Relaxed structures: GaAs0.6875Sb0.3125/GaAs0.8125Sb0.1875 on GaAs(001)

Each layer is strained to the substrate's lattice, and an alloy is one quasirandom cell.

A superlattice of the two layers (As38Ga48Sb10), relaxed in r2SCAN:
96
Lattice="7.9917 0 0 0 7.9917 0 0 0 35.2014" pbc="T T T"
Ga 0.069 0 0.712
Ga 3.901 0.099 0.756
Ga 0.001 3.995 0.822
Ga 3.996 3.918 0.869
As 1.978 0.016 2.228
Sb 5.991 0.01 2.263
As 1.989 3.982 2.278
As 6.002 3.975 2.292
Ga 1.975 1.978 3.693
Ga 2.009 6.015 3.674
Ga 6.009 2.071 3.81
Ga 5.979 5.91 3.786
As 3.958 1.993 5.149
As 0.032 6 5.142
As 0.033 1.994 5.179
As 3.96 5.998 5.187
Ga 0.091 4.005 6.546
Ga 3.99 0.025 6.63
Ga 3.894 3.973 6.57
Ga 0.007 7.986 6.61
As 1.984 0.016 8.066
As 6.011 0.034 8.063
As 1.978 3.97 8.054
Sb 6.004 3.983 8.08
Ga 1.998 5.973 9.432
Ga 1.931 2.009 9.53
Ga 5.99 6.107 9.546
Ga 6.096 1.908 9.644
As 0.054 2.001 11.119
Sb 3.975 1.993 11.132
Sb 0.038 5.996 11.108
Sb 3.956 5.988 11.118
Ga 0.119 0.09 12.627
Ga 0.003 3.915 12.679
Ga 3.863 7.982 12.729
Ga 4.005 3.994 12.774
Sb 6.011 0.004 14.15
As 1.965 0.012 14.216
As 1.982 3.981 14.16
As 6.019 3.973 14.171
Ga 2.004 2.014 15.626
Ga 1.972 5.974 15.613
Ga 5.984 2.07 15.691
Ga 6.021 5.903 15.673
As 0.014 2.016 17.058
As 3.979 2.018 17.088
As 0.015 5.965 17.102
As 3.983 5.969 17.051
Ga 0.001 0.02 18.473
Ga 0.021 3.964 18.518
Ga 3.978 4.003 18.52
Ga 3.996 7.981 18.476
As 1.992 0.015 19.908
As 6.001 0.016 19.904
As 6.001 3.977 19.919
As 1.993 3.976 19.954
Ga 1.924 6.002 21.311
Ga 6.068 5.995 21.298
Ga 2.011 1.986 21.392
Ga 5.984 1.994 21.38
As 7.99 1.993 22.792
Sb 3.999 5.996 22.845
As 7.989 5.997 22.79
As 4 1.991 22.855
Ga 7.99 0.003 24.219
Ga 0 3.992 24.215
Ga 3.998 0.082 24.377
Ga 3.997 3.91 24.37
As 1.942 0.015 25.718
As 6.05 0.015 25.717
As 1.943 3.98 25.718
As 6.049 3.98 25.717
Ga 6.098 1.995 27.15
Ga 1.908 5.994 27.134
Ga 6.082 5.996 27.131
Ga 1.893 1.997 27.155
Sb 3.999 1.994 28.676
As 7.988 1.994 28.662
Sb 3.998 6 28.675
As 7.988 5.998 28.66
Ga 0.001 0.015 30.105
Ga 7.981 3.982 30.086
Ga 3.995 0.001 30.312
Ga 4.005 3.998 30.293
As 1.937 0.018 31.635
As 6.053 0.019 31.635
As 1.936 3.981 31.582
As 6.054 3.981 31.625
Ga 1.884 5.967 32.99
Ga 6.109 5.993 33.019
Ga 1.966 2.03 33.068
Ga 6.019 2.004 33.101
As 0.013 2.025 34.546
As 3.976 2.036 34.497
As 0.016 5.968 34.541
Sb 3.983 5.974 34.491
